Relaxed crystal structures

Zr4Pd3CuSn4 (P-43m), relaxed in r2SCAN:
{"group": "P-43m", "cell": {"a": 6.323}, "sites": [["Cu", "1a", 0, 0, 0], ["Pd", "3c", 0, 0.5, 0.5], ["Zr", "4e", 0.2479, 0.2479, 0.2479], ["Sn", "4e", 0.7535, 0.7535, 0.7535]]}

Zr4Pd3CuPb4 (P-43m), relaxed in r2SCAN:
{"group": "P-43m", "cell": {"a": 6.408}, "sites": [["Cu", "1a", 0, 0, 0], ["Pd", "3c", 0, 0.5, 0.5], ["Zr", "4e", 0.2504, 0.2504, 0.2504], ["Pb", "4e", 0.7551, 0.7551, 0.7551]]}

Zr13Pd11Cu2Pb13 (R3), relaxed in r2SCAN:
{"group": "R3", "cell": {"a": 16.366, "c": 22.239}, "sites": [["Zr", "3a", 0, 0, 0], ["Zr", "9b", 0.077, 0.3068, -0.0004], ["Zr", "9b", 0.1539, 0.6155, -0.0009], ["Zr", "9b", 0.3061, 0.2292, 0.0002], ["Zr", "9b", 0.5382, 0.1533, -0.0003], ["Zr", "3a", 0, 0, 0.4995], ["Zr", "9b", 0.0764, 0.3076, 0.4996], ["Zr", "9b", 0.1543, 0.6155, 0.5004], ["Zr", "9b", 0.3078, 0.2314, 0.4996], ["Zr", "9b", 0.5386, 0.1542, 0.4987], ["Cu", "3a", 0, 0, 0.1241], ["Pd", "9b", 0.0777, 0.3075, 0.1243], ["Pd", "9b", 0.1537, 0.6151, 0.1245], ["Pd", "9b", 0.3076, 0.2306, 0.1251], ["Pd", "9b", 0.5387, 0.1539, 0.1253], ["Pd", "3a", 0, 0, 0.6247], ["Pd", "9b", 0.0772, 0.3085, 0.6244], ["Cu", "9b", 0.1552, 0.6158, 0.6252], ["Pd", "9b", 0.3078, 0.232, 0.6246], ["Pd", "9b", 0.5388, 0.1537, 0.6238], ["Pb", "3a", 0, 0, 0.2467], ["Pb", "9b", 0.0775, 0.3077, 0.2495], ["Pb", "9b", 0.1537, 0.6151, 0.2497], ["Pb", "9b", 0.3121, 0.2321, 0.2507], ["Pb", "9b", 0.5405, 0.1568, 0.2511], ["Pb", "3a", 0, 0, 0.7495], ["Pb", "9b", 0.0764, 0.3073, 0.7497], ["Pb", "9b", 0.1567, 0.6164, 0.7487], ["Pb", "9b", 0.3076, 0.2307, 0.7496], ["Pb", "9b", 0.5387, 0.154, 0.7492]]}

Zr26Pd21Cu5Sn26 (R3), relaxed in r2SCAN:
{"group": "R3", "cell": {"a": 16.142, "c": 21.932}, "sites": [["Zr", "3a", 0, 0, 0], ["Zr", "9b", 0.0767, 0.3057, -0.0006], ["Zr", "9b", 0.1534, 0.6153, -0.0005], ["Zr", "9b", 0.305, 0.2288, 0.0002], ["Zr", "9b", 0.5384, 0.1538, -0.0002], ["Zr", "3a", 0, 0, 0.5002], ["Zr", "9b", 0.0765, 0.3079, 0.4997], ["Zr", "9b", 0.1544, 0.6155, 0.5011], ["Zr", "9b", 0.3076, 0.231, 0.4998], ["Zr", "9b", 0.5393, 0.1552, 0.4985], ["Cu", "3a", 0, 0, 0.1242], ["Pd", "9b", 0.0777, 0.3077, 0.1245], ["Pd", "9b", 0.1541, 0.6151, 0.125], ["Pd", "9b", 0.3077, 0.2309, 0.1254], ["Pd", "9b", 0.5388, 0.1543, 0.125], ["Cu", "3a", 0, 0, 0.6249], ["Pd", "9b", 0.0771, 0.3077, 0.6244], ["Cu", "9b", 0.1551, 0.6157, 0.6251], ["Pd", "9b", 0.3069, 0.2315, 0.6249], ["Pd", "9b", 0.5387, 0.1536, 0.624], ["Sn", "3a", 0, 0, 0.2475], ["Sn", "9b", 0.0772, 0.3076, 0.2497], ["Sn", "9b", 0.1565, 0.6159, 0.2505], ["Sn", "9b", 0.3113, 0.232, 0.2507], ["Sn", "9b", 0.5403, 0.1563, 0.2508], ["Sn", "3a", 0, 0, 0.7476], ["Sn", "9b", 0.0768, 0.3076, 0.7499], ["Sn", "9b", 0.1562, 0.6162, 0.7489], ["Sn", "9b", 0.3076, 0.2308, 0.75], ["Sn", "9b", 0.5385, 0.1538, 0.7493]]}

Zr13Pd11Cu2Pb13 (P1), relaxed in r2SCAN:
{"group": "P1", "cell": {"a": 12.01, "b": 12.01, "c": 12.01, "alpha": 85.9, "beta": 85.9, "gamma": 85.9}, "sites": [["Zr", "1a", 0, 0, 0], ["Zr", "1a", 0.0393, 0.345, 0.1158], ["Zr", "1a", 0.0784, 0.6924, 0.2312], ["Zr", "1a", 0.1157, 0.0377, 0.3466], ["Zr", "1a", 0.1552, 0.3843, 0.4626], ["Zr", "1a", 0.1933, 0.7313, 0.5785], ["Zr", "1a", 0.232, 0.0764, 0.6939], ["Zr", "1a", 0.2701, 0.4229, 0.8086], ["Zr", "1a", 0.3097, 0.7702, 0.9242], ["Zr", "1a", 0.3475, 0.1144, 0.0388], ["Zr", "1a", 0.3859, 0.4611, 0.155], ["Zr", "1a", 0.4255, 0.8076, 0.2693], ["Zr", "1a", 0.4632, 0.1533, 0.3862], ["Zr", "1a", 0.5019, 0.4994, 0.5013], ["Zr", "1a", 0.5395, 0.8463, 0.6164], ["Zr", "1a", 0.579, 0.1917, 0.7332], ["Zr", "1a", 0.6172, 0.5384, 0.8483], ["Zr", "1a", 0.6574, 0.8856, 0.9625], ["Zr", "1a", 0.6944, 0.2291, 0.0773], ["Zr", "1a", 0.733, 0.5766, 0.1928], ["Zr", "1a", 0.772, 0.9229, 0.3089], ["Zr", "1a", 0.8089, 0.2681, 0.4255], ["Zr", "1a", 0.8486, 0.6159, 0.5397], ["Zr", "1a", 0.8864, 0.962, 0.6572], ["Zr", "1a", 0.9243, 0.3063, 0.7715], ["Zr", "1a", 0.963, 0.656, 0.8862], ["Pd", "1a", 0.1256, 0.1237, 0.1252], ["Pd", "1a", 0.1647, 0.4711, 0.2404], ["Pd", "1a", 0.204, 0.817, 0.3558], ["Pd", "1a", 0.2409, 0.1629, 0.4724], ["Pd", "1a", 0.2802, 0.5098, 0.5875], ["Pd", "1a", 0.3185, 0.8561, 0.7035], ["Pd", "1a", 0.3568, 0.2012, 0.8184], ["Pd", "1a", 0.3946, 0.5486, 0.934], ["Pd", "1a", 0.4352, 0.8948, 0.0488], ["Pd", "1a", 0.4727, 0.239, 0.1647], ["Pd", "1a", 0.5115, 0.5859, 0.28], ["Pd", "1a", 0.5507, 0.9328, 0.395], ["Pd", "1a", 0.5882, 0.2778, 0.5115], ["Pd", "1a", 0.627, 0.6254, 0.6266], ["Pd", "1a", 0.7035, 0.3163, 0.8574], ["Pd", "1a", 0.7427, 0.6643, 0.9723], ["Pd", "1a", 0.8187, 0.3546, 0.2035], ["Pd", "1a", 0.8578, 0.7017, 0.3175], ["Pd", "1a", 0.8954, 0.0481, 0.435], ["Pd", "1a", 0.9344, 0.3933, 0.5498], ["Pd", "1a", 0.9728, 0.7412, 0.6657], ["Pd", "1a", 0.0499, 0.433, 0.8958], ["Cu", "1a", 0.6652, 0.9714, 0.7418], ["Cu", "1a", 0.7812, 0.0092, 0.0875], ["Cu", "1a", 0.0111, 0.0861, 0.7807], ["Cu", "1a", 0.0883, 0.7793, 0.0107], ["Pb", "1a", 0.2511, 0.2492, 0.2507], ["Pb", "1a", 0.2901, 0.5959, 0.3664], ["Pb", "1a", 0.3284, 0.942, 0.4811], ["Pb", "1a", 0.3667, 0.2883, 0.5971], ["Pb", "1a", 0.4055, 0.6343, 0.7126], ["Pb", "1a", 0.4491, 0.9806, 0.8262], ["Pb", "1a", 0.4814, 0.3271, 0.9437], ["Pb", "1a", 0.5211, 0.6728, 0.0589], ["Pb", "1a", 0.5642, 0.0188, 0.1727], ["Pb", "1a", 0.5977, 0.3646, 0.2898], ["Pb", "1a", 0.6365, 0.711, 0.4048], ["Pb", "1a", 0.6742, 0.0556, 0.5256], ["Pb", "1a", 0.7132, 0.4042, 0.6361], ["Pb", "1a", 0.7492, 0.7545, 0.7506], ["Pb", "1a", 0.7912, 0.0928, 0.8665], ["Pb", "1a", 0.8286, 0.4425, 0.9821], ["Pb", "1a", 0.8698, 0.7919, 0.0963], ["Pb", "1a", 0.9024, 0.1321, 0.211], ["Pb", "1a", 0.9437, 0.4798, 0.3283], ["Pb", "1a", 0.9828, 0.8266, 0.4438], ["Pb", "1a", 0.0207, 0.171, 0.5637], ["Pb", "1a", 0.059, 0.5194, 0.6745], ["Pb", "1a", 0.097, 0.8677, 0.7939], ["Pb", "1a", 0.1338, 0.2095, 0.9023], ["Pb", "1a", 0.1724, 0.5622, 0.0198], ["Pb", "1a", 0.2115, 0.901, 0.1331]]}

Zr5Pd4CuSn5 (Imm2), relaxed in r2SCAN:
{"group": "Imm2", "cell": {"a": 4.473, "b": 22.368, "c": 19.01}, "sites": [["Zr", "2a", 0, 0, 0], ["Zr", "2a", 0, 0, 0.3329], ["Zr", "2a", 0, 0, 0.6682], ["Zr", "4d", 0, 0.1979, 0.0004], ["Zr", "4d", 0, 0.2004, 0.3342], ["Zr", "4d", 0, 0.1998, 0.668], ["Zr", "4d", 0, 0.3997, 0.0003], ["Zr", "4d", 0, 0.4017, 0.3377], ["Zr", "4d", 0, 0.4015, 0.6649], ["Cu", "2b", 0, 0.5, 0.5828], ["Pd", "2b", 0, 0.5, 0.9168], ["Pd", "2b", 0, 0.5, 0.2513], ["Pd", "4d", 0, 0.3002, 0.5841], ["Pd", "4d", 0, 0.299, 0.9173], ["Pd", "4d", 0, 0.301, 0.2522], ["Pd", "4d", 0, 0.1, 0.584], ["Cu", "4d", 0, 0.0994, 0.9179], ["Pd", "4d", 0, 0.0999, 0.2497], ["Sn", "2a", 0, 0, 0.1644], ["Sn", "2a", 0, 0, 0.5005], ["Sn", "2a", 0, 0, 0.8365], ["Sn", "4d", 0, 0.2005, 0.1678], ["Sn", "4d", 0, 0.2005, 0.501], ["Sn", "4d", 0, 0.1973, 0.8358], ["Sn", "4d", 0, 0.4002, 0.1678], ["Sn", "4d", 0, 0.4013, 0.5], ["Sn", "4d", 0, 0.3995, 0.8334]]}

Zr13Pd10Cu3Sn13 (P1), relaxed in r2SCAN:
{"group": "P1", "cell": {"a": 11.833, "b": 11.836, "c": 11.834, "alpha": 85.88, "beta": 85.93, "gamma": 85.88}, "sites": [["Zr", "1a", 0, 0, 0], ["Zr", "1a", 0.0377, 0.3417, 0.1136], ["Zr", "1a", 0.0775, 0.6952, 0.2274], ["Zr", "1a", 0.1151, 0.0355, 0.3412], ["Zr", "1a", 0.1524, 0.3829, 0.4601], ["Zr", "1a", 0.1917, 0.7308, 0.5746], ["Zr", "1a", 0.2277, 0.076, 0.6931], ["Zr", "1a", 0.2679, 0.4227, 0.8063], ["Zr", "1a", 0.3044, 0.7706, 0.9234], ["Zr", "1a", 0.3434, 0.1134, 0.0372], ["Zr", "1a", 0.3837, 0.461, 0.1519], ["Zr", "1a", 0.4211, 0.8073, 0.2672], ["Zr", "1a", 0.4609, 0.1527, 0.3819], ["Zr", "1a", 0.4993, 0.499, 0.4991], ["Zr", "1a", 0.538, 0.8452, 0.6138], ["Zr", "1a", 0.5776, 0.1916, 0.7314], ["Zr", "1a", 0.6151, 0.5368, 0.8459], ["Zr", "1a", 0.6561, 0.8854, 0.9612], ["Zr", "1a", 0.6946, 0.2271, 0.074], ["Zr", "1a", 0.7306, 0.5755, 0.1916], ["Zr", "1a", 0.7718, 0.9234, 0.3033], ["Zr", "1a", 0.8076, 0.2669, 0.4225], ["Zr", "1a", 0.8471, 0.614, 0.5371], ["Zr", "1a", 0.886, 0.9626, 0.6553], ["Zr", "1a", 0.9226, 0.3029, 0.7716], ["Zr", "1a", 0.962, 0.6554, 0.884], ["Pd", "1a", 0.1627, 0.4706, 0.2384], ["Pd", "1a", 0.2393, 0.1613, 0.469], ["Pd", "1a", 0.278, 0.509, 0.5842], ["Pd", "1a", 0.3161, 0.8553, 0.7], ["Pd", "1a", 0.3552, 0.2019, 0.8162], ["Pd", "1a", 0.3929, 0.5478, 0.9313], ["Pd", "1a", 0.433, 0.8937, 0.047], ["Pd", "1a", 0.471, 0.2391, 0.1608], ["Pd", "1a", 0.5084, 0.5858, 0.278], ["Pd", "1a", 0.5482, 0.9317, 0.3918], ["Pd", "1a", 0.5863, 0.2777, 0.5092], ["Pd", "1a", 0.6252, 0.6232, 0.6241], ["Pd", "1a", 0.6637, 0.9707, 0.7393], ["Pd", "1a", 0.7406, 0.6624, 0.9705], ["Pd", "1a", 0.8165, 0.354, 0.2009], ["Pd", "1a", 0.8561, 0.7011, 0.3157], ["Pd", "1a", 0.8948, 0.0469, 0.4322], ["Pd", "1a", 0.9316, 0.3917, 0.5488], ["Pd", "1a", 0.9714, 0.7404, 0.6621], ["Pd", "1a", 0.0474, 0.4325, 0.8938], ["Cu", "1a", 0.1252, 0.1237, 0.1235], ["Cu", "1a", 0.7799, 0.0086, 0.0846], ["Cu", "1a", 0.0096, 0.085, 0.7801], ["Cu", "1a", 0.0854, 0.7797, 0.0083], ["Cu", "1a", 0.2022, 0.8159, 0.3544], ["Cu", "1a", 0.7015, 0.3165, 0.8549], ["Sn", "1a", 0.2477, 0.2473, 0.2461], ["Sn", "1a", 0.2861, 0.5986, 0.3635], ["Sn", "1a", 0.3248, 0.9394, 0.477], ["Sn", "1a", 0.3646, 0.2869, 0.5945], ["Sn", "1a", 0.4032, 0.6341, 0.7103], ["Sn", "1a", 0.4422, 0.9797, 0.8254], ["Sn", "1a", 0.4839, 0.3262, 0.9396], ["Sn", "1a", 0.5189, 0.6726, 0.0562], ["Sn", "1a", 0.5619, 0.0181, 0.1699], ["Sn", "1a", 0.5954, 0.3642, 0.2872], ["Sn", "1a", 0.6348, 0.7107, 0.4024], ["Sn", "1a", 0.6729, 0.0562, 0.5177], ["Sn", "1a", 0.7112, 0.4011, 0.6376], ["Sn", "1a", 0.7498, 0.7493, 0.7485], ["Sn", "1a", 0.7895, 0.0968, 0.8659], ["Sn", "1a", 0.8243, 0.4397, 0.9776], ["Sn", "1a", 0.8669, 0.7903, 0.0933], ["Sn", "1a", 0.9053, 0.1319, 0.2079], ["Sn", "1a", 0.9419, 0.4793, 0.3259], ["Sn", "1a", 0.9844, 0.8257, 0.4399], ["Sn", "1a", 0.0191, 0.17, 0.561], ["Sn", "1a", 0.0569, 0.5181, 0.6723], ["Sn", "1a", 0.0943, 0.8668, 0.7907], ["Sn", "1a", 0.1332, 0.2082, 0.9046], ["Sn", "1a", 0.1705, 0.5612, 0.0177], ["Sn", "1a", 0.2092, 0.9033, 0.1347]]}
